Relaxed structures: R-3m KLuS2(10-14) on P4mm BaTiO3(210)

1 cell of KLuS2(10-14) on 1 of BaTiO3(210), with [1-210] along [001]; the film is strained by +3.9% and +2.8% in the plane and −1.1% along its normal. The learned potential PET-MAD placed the film on the substrate, for up to three pairs of terminations. DFT then relaxed up to 6 Å on each side of the interface, with the rest of the substrate held and the rest of the film rigid, and the same atoms of each slab alone.

The interface (11 Ba, 7 K, 7 Lu, 33 O, 14 S and 11 Ti atoms), relaxed in r2SCAN+rVV10:
83
Lattice="4.0379 0 0 0 8.891 0 0 0 51.2" pbc="T T F"
O 1.963 1.147 6.523
Ba 4.011 5.435 6.656
O 3.969 2.899 7.312
O 1.975 7.042 7.377
Ti 2.055 2.573 7.5
Ba 0.012 0.02 7.955
O 1.955 4.552 8.111
Ti 2.047 6.312 9.087
O 3.962 6.265 9.118
O 1.974 1.81 9.162
O 1.954 8.04 10.005
Ba 0.009 3.605 10.057
Ti 2.115 0.859 10.923
O 3.939 0.886 10.885
O 1.971 5.321 10.924
O 1.974 2.667 11.794
Ba 0.013 7.113 11.794
O 1.974 0 12.683
Ti 2.087 4.446 12.683
O 3.953 4.446 12.683
Ba 0.013 1.778 13.572
O 1.974 6.224 13.572
O 1.974 3.556 14.461
Ti 2.087 8.002 14.461
O 3.953 8.002 14.461
O 1.974 0.889 15.35
Ba 0.013 5.335 15.35
Ti 2.087 2.667 16.239
O 3.953 2.667 16.239
O 1.974 7.113 16.239
Ba 0.013 0 17.129
O 1.974 4.446 17.129
O 1.974 1.778 18.018
Ti 2.087 6.224 18.018
O 3.953 6.224 18.018
Ba 0.013 3.556 18.907
O 1.974 8.002 18.907
Ti 2.087 0.889 19.796
O 3.953 0.889 19.796
O 1.974 5.335 19.796
O 1.965 2.712 20.725
Ba 0.01 7.161 20.706
O 1.964 0.065 21.498
Ti 2.098 4.497 21.521
O 3.938 4.432 21.643
Ba 4.034 1.72 22.435
O 1.958 6.181 22.433
O 3.959 7.996 23.297
Ti 2.07 7.921 23.439
O 1.983 3.549 23.582
O 1.98 0.911 24.248
Ba 4.033 5.372 24.357
O 1.978 7.109 24.975
Ti 2.005 2.481 25.055
O 4 2.629 25.383
K 4.013 8.255 26.306
S 1.991 4.646 26.908
Lu 4.011 3.062 27.542
S 1.99 1.28 27.571
K 1.992 5.833 30.014
S 4.01 3.118 30.141
Lu 1.992 1.24 30.273
S 4.011 8.338 30.375
S 1.994 1.267 32.898
K 4.011 3.838 33.073
Lu 4.011 8.282 33.073
S 1.991 6.407 33.25
S 4.013 8.283 35.75
K 1.992 1.963 35.925
Lu 1.992 6.407 35.925
S 4.01 4.532 36.102
S 1.994 6.408 38.602
K 4.011 0.088 38.777
Lu 4.011 4.532 38.777
S 1.991 2.657 38.954
S 4.011 4.521 41.483
Lu 1.991 2.69 41.649
S 4.009 0.8 41.7
K 1.99 7.064 41.65
Lu 4.01 0.652 44.255
S 1.994 2.545 44.316
K 4.013 5.179 44.628
S 1.99 7.843 44.644

The strained slab of R-3m KLuS2(10-14) alone (7 K, 7 Lu and 14 S atoms), relaxed in r2SCAN+rVV10:
28
Lattice="4.0379 0 0 0 8.891 0 0 0 30.72" pbc="T T F"
S 1.992 4.978 6.644
K 4.016 7.679 6.623
S 1.992 1.417 6.965
Lu 4.01 3.287 7.036
Lu 1.992 1.263 9.643
S 4.011 3.137 9.581
K 1.992 5.783 9.639
S 4.011 8.338 9.802
S 1.993 1.294 12.332
K 4.01 3.865 12.507
Lu 4.01 8.308 12.507
S 1.99 6.433 12.684
S 4.012 8.309 15.184
K 1.991 1.989 15.359
Lu 1.991 6.433 15.359
S 4.009 4.558 15.536
S 1.993 6.434 18.036
K 4.01 0.114 18.211
Lu 4.01 4.558 18.211
S 1.99 2.683 18.388
S 4.01 4.547 20.916
S 4.008 0.826 21.134
Lu 1.991 2.716 21.082
K 1.989 7.09 21.084
Lu 4.009 0.678 23.689
S 1.993 2.571 23.75
K 4.012 5.205 24.062
S 1.989 7.87 24.078

The interface (11 Ba, 7 K, 7 Lu, 33 O, 14 S and 11 Ti atoms), relaxed in r2SCAN+rVV10:
83
Lattice="4.0379 0 0 0 8.891 0 0 0 51.84" pbc="T T F"
O 3.878 2.6 6.595
Ti 2.057 2.871 7.027
O 1.995 7.292 7.038
Ba 4.03 8.812 7.676
O 1.975 4.438 7.773
O 1.952 1.781 8.428
Ti 2.083 6.333 8.483
O 3.945 6.262 8.709
Ba 0.004 3.646 9.616
O 1.95 8.058 9.586
O 3.93 0.906 10.379
Ti 2.094 0.82 10.516
O 1.968 5.273 10.53
O 1.96 2.625 11.302
Ba 0.011 7.054 11.297
O 1.974 0 12.23
Ti 2.087 4.446 12.23
O 3.953 4.446 12.23
Ba 0.013 1.778 13.119
O 1.974 6.224 13.119
O 1.974 3.556 14.008
Ti 2.087 8.002 14.008
O 3.953 8.002 14.008
O 1.974 0.889 14.897
Ba 0.013 5.335 14.897
Ti 2.087 2.667 15.786
O 3.953 2.667 15.786
O 1.974 7.113 15.786
Ba 0.013 0 16.675
O 1.974 4.446 16.675
O 1.974 1.778 17.564
Ti 2.087 6.224 17.564
O 3.953 6.224 17.564
Ba 0.013 3.556 18.453
O 1.974 8.002 18.453
Ti 2.087 0.889 19.342
O 3.953 0.889 19.342
O 1.974 5.335 19.342
O 1.972 2.69 20.242
Ba 0.013 7.129 20.252
O 1.972 0.043 21.1
Ti 2.122 4.477 21.095
O 3.933 4.453 21.13
Ba 0.014 1.731 21.943
O 1.956 6.213 22.015
O 1.958 3.598 22.913
Ti 2.057 7.861 22.936
O 3.955 7.986 22.904
O 1.94 0.826 23.953
Ba 0.011 5.318 24.328
Ti 2.093 2.666 24.454
O 3.944 2.511 24.552
O 1.976 7.183 24.638
Ba 4.006 8.833 25.429
O 1.931 3.949 25.757
S 3.974 5.929 27.69
Lu 1.948 4.071 27.826
S 3.968 2.08 28.06
K 1.962 8.329 28.261
S 1.951 3.958 30.6
Lu 3.97 2.155 30.789
K 3.973 6.49 30.831
S 1.951 0.293 31.026
S 3.972 2.139 33.492
Lu 1.952 0.263 33.668
K 1.952 4.71 33.668
S 3.97 7.279 33.845
S 1.953 0.264 36.344
K 3.971 2.835 36.52
Lu 3.971 7.279 36.52
S 1.95 5.404 36.697
S 3.972 7.28 39.197
K 1.952 0.96 39.372
Lu 1.952 5.404 39.372
S 3.97 3.529 39.549
S 1.952 5.393 42.078
Lu 3.97 3.562 42.243
K 3.968 7.936 42.245
S 1.95 1.672 42.295
Lu 1.95 1.524 44.85
S 3.972 3.417 44.911
K 1.954 6.051 45.223
S 3.969 8.715 45.239
